Relaxed crystal structures

Ru28B12O (P3m1), no spin, relaxed in r2SCAN:
{"group": "P3m1", "cell": {"a": 7.518, "c": 9.454}, "sites": [["Ru", "1b", "1/3", "2/3", 0], ["Ru", "1b", "1/3", "2/3", 0.5085], ["Ru", "1c", "2/3", "1/3", 0.2551], ["Ru", "1c", "2/3", "1/3", 0.7505], ["Ru", "3d", 0.124, 0.876, 0.0686], ["Ru", "3d", 0.1225, 0.8775, 0.5946], ["Ru", "3d", 0.8589, 0.1411, 0.3593], ["Ru", "3d", 0.8762, 0.1238, 0.835], ["Ru", "3d", 0.4559, 0.5441, 0.2503], ["Ru", "3d", 0.4613, 0.5387, 0.754], ["Ru", "3d", 0.5355, 0.4645, 0.5032], ["Ru", "3d", 0.545, 0.455, 1.005], ["B", "3d", 0.1927, 0.8073, 0.3876], ["B", "3d", 0.1908, 0.8092, 0.8746], ["B", "3d", 0.8092, 0.1908, 0.626], ["B", "3d", 0.8135, 0.1865, 0.1354], ["O", "1a", 0, 0, 0.2757]]}

Ru36C (P-3m1), no spin, relaxed in r2SCAN:
{"group": "P-3m1", "cell": {"a": 8.153, "c": 8.573}, "sites": [["C", "1a", 0, 0, 0], ["Ru", "6i", 0.1175, 0.8825, 0.1303], ["Ru", "6i", 0.444, 0.556, 0.125], ["Ru", "6i", 0.7756, 0.2244, 0.127], ["Ru", "6i", 0.112, 0.888, 0.6228], ["Ru", "6i", 0.4445, 0.5555, 0.6246], ["Ru", "6i", 0.7767, 0.2233, 0.6214]]}

Ru7B3 (P63mc), relaxed in LDA:
{"group": "P6_3mc", "cell": {"a": 7.378, "c": 4.661}, "sites": [["Ru", "2b", "1/3", "2/3", 0], ["Ru", "6c", 0.1216, 0.8784, 0.1701], ["Ru", "6c", 0.4567, 0.5433, 0.4921], ["B", "6c", 0.1898, 0.8102, 0.7586]]}
